Relaxed structures: P42/mnm MgF2(100) on P42/mnm MgTa2O6(100)

3 cells of MgF2(100) on 1 of MgTa2O6(100), with [010] along [010]; the film is strained by +2.6% and +1.1% in the plane and −2.0% along its normal. The learned potential PET-MAD placed the film on the substrate, for up to three pairs of terminations. DFT then relaxed up to 6 Å on each side of the interface, with the rest of the substrate held and the rest of the film rigid, and the same atoms of each slab alone.

The strained slab of P42/mnm MgF2(100) alone (48 F and 24 Mg atoms), relaxed in r2SCAN+rVV10:
72
Lattice="4.7057 0 0 0 9.1756 0 0 0 32" pbc="T T F"
F 2.923 0 7.114
F 2.923 3.058 7.115
F 2.923 6.117 7.115
Mg 2.334 1.529 8.077
Mg 2.334 4.588 8.077
Mg 2.333 7.646 8.077
F 1.255 -0.001 8.928
F 1.255 3.058 8.928
F 1.255 6.117 8.928
F 3.678 1.528 9.487
F 3.678 4.587 9.487
F 3.678 7.646 9.487
Mg 4.62 -0.001 10.363
Mg 4.62 3.058 10.363
Mg 4.62 6.116 10.363
F 0.842 1.528 11.257
F 0.842 4.587 11.257
F 0.842 7.645 11.257
F 3.192 -0.001 11.736
F 3.192 3.058 11.736
F 3.192 6.116 11.736
Mg 2.27 1.529 12.633
Mg 2.27 4.587 12.633
Mg 2.27 7.646 12.633
F 1.347 3.055 13.521
F 1.347 6.114 13.521
F 1.347 9.172 13.521
F 3.698 1.526 13.992
F 3.698 4.585 13.992
F 3.698 7.643 13.992
Mg 4.623 -0.001 14.879
Mg 4.623 3.058 14.879
Mg 4.623 6.116 14.879
F 0.842 1.53 15.766
F 0.842 4.588 15.766
F 0.842 7.647 15.766
F 3.194 0.002 16.238
F 3.194 3.06 16.238
F 3.194 6.119 16.238
Mg 2.27 1.529 17.127
Mg 2.27 4.587 17.127
Mg 2.27 7.646 17.127
F 1.347 3.055 18.015
F 1.347 6.114 18.015
F 1.347 9.172 18.015
F 3.698 1.526 18.487
F 3.698 4.585 18.487
F 3.698 7.643 18.487
Mg 4.623 -0.001 19.373
Mg 4.623 3.058 19.373
Mg 4.623 6.116 19.373
F 0.84 1.527 20.271
F 0.84 4.586 20.271
F 0.84 7.644 20.271
F 3.199 3.057 20.749
F 3.199 6.115 20.749
F 3.199 9.174 20.749
Mg 2.271 1.527 21.639
Mg 2.271 4.586 21.639
Mg 2.271 7.644 21.639
F 1.329 3.056 22.523
F 1.329 6.114 22.523
F 1.329 9.173 22.523
F 3.612 1.528 23.079
F 3.612 4.587 23.079
F 3.612 7.645 23.079
Mg 4.687 3.056 23.931
Mg 4.687 6.114 23.931
Mg 4.687 9.173 23.931
F 0.561 1.526 24.91
F 0.561 4.585 24.91
F 0.561 7.643 24.91
